Relaxed point defects in Hf3Si (P42/n)

Each is one defect in a periodic cell, named by the atoms that it adds and removes. Nearby atoms may have rearranged, and its site needn't be the most stable one. Unless it was free, the lattice is the bulk crystal's, which may come from another functional.

One interstitial N atom (Hf48NSi16), relaxed in r2SCAN with the lattice free:
65
Lattice="-0.0038 0.0444 10.806 10.8767 0.0108 5.3992 -0.0095 10.7957 -5.3581" pbc="T T T"
Hf 1.605 7.131 -1.622
Hf 3.949 9.013 -1.478
Hf 0.754 10.366 -1.311
Si 2.251 4.923 -0.176
Hf 6.623 7.795 -0.105
N 0.816 8.213 -0.042
Hf 1.201 2.404 0.181
Si 7.67 10.33 0.255
Hf 0.388 6.31 1.251
Hf 3.651 6.946 1.302
Hf 6.164 5.054 1.428
Hf 1.816 9.349 1.388
Hf 5.06 10.064 1.375
Si 10.341 8.56 2.491
Hf 3.002 1.188 2.589
Hf 2.377 4.244 2.568
Si 5.932 7.667 2.557
Si 0.491 2.239 2.932
Si 4.91 3.171 2.93
Hf 8.451 6.621 2.874
Hf 7.838 9.63 2.905
Hf 1.52 7.229 3.933
Hf 4.668 5.778 4.039
Hf 3.891 9.016 3.992
Hf 5.783 0.76 4.11
Hf 10.497 4.662 4.095
Hf 0.71 10.503 4.119
Hf 9.048 1.549 4.222
Hf 7.233 3.895 4.24
Si 3.162 0.484 5.237
Si 2.238 4.917 5.224
Hf 6.608 7.837 5.296
Hf 9.606 8.478 5.327
Hf 1.195 2.385 5.588
Hf 4.218 3.021 5.585
Si 8.617 5.935 5.619
Si 7.651 10.375 5.671
Hf 3.631 6.961 6.607
Hf 0.311 6.153 6.702
Hf 1.811 9.314 6.702
Hf 10.12 0.375 6.824
Hf 6.192 5.073 6.822
Hf 5.054 10.112 6.769
Hf 6.964 1.846 6.917
Hf 9.342 3.626 6.921
Si 5.928 7.672 7.945
Hf 3.019 1.241 8.001
Hf 2.392 4.242 7.969
Si 10.333 8.618 8.047
Si 0.484 2.296 8.34
Si 4.932 3.202 8.332
Hf 8.475 6.646 8.274
Hf 7.801 9.645 8.311
Hf 4.657 5.812 9.45
Hf 5.777 0.788 9.512
Hf 10.476 4.651 9.526
Hf 9.053 1.55 9.624
Hf 7.24 3.915 9.632
Si 3.16 0.536 10.642
Hf 9.612 8.475 10.715
Hf 4.213 3.049 10.984
Si 8.583 5.938 11.02
Hf 10.041 0.463 12.275
Hf 6.954 1.875 12.327
Hf 9.336 3.632 12.3
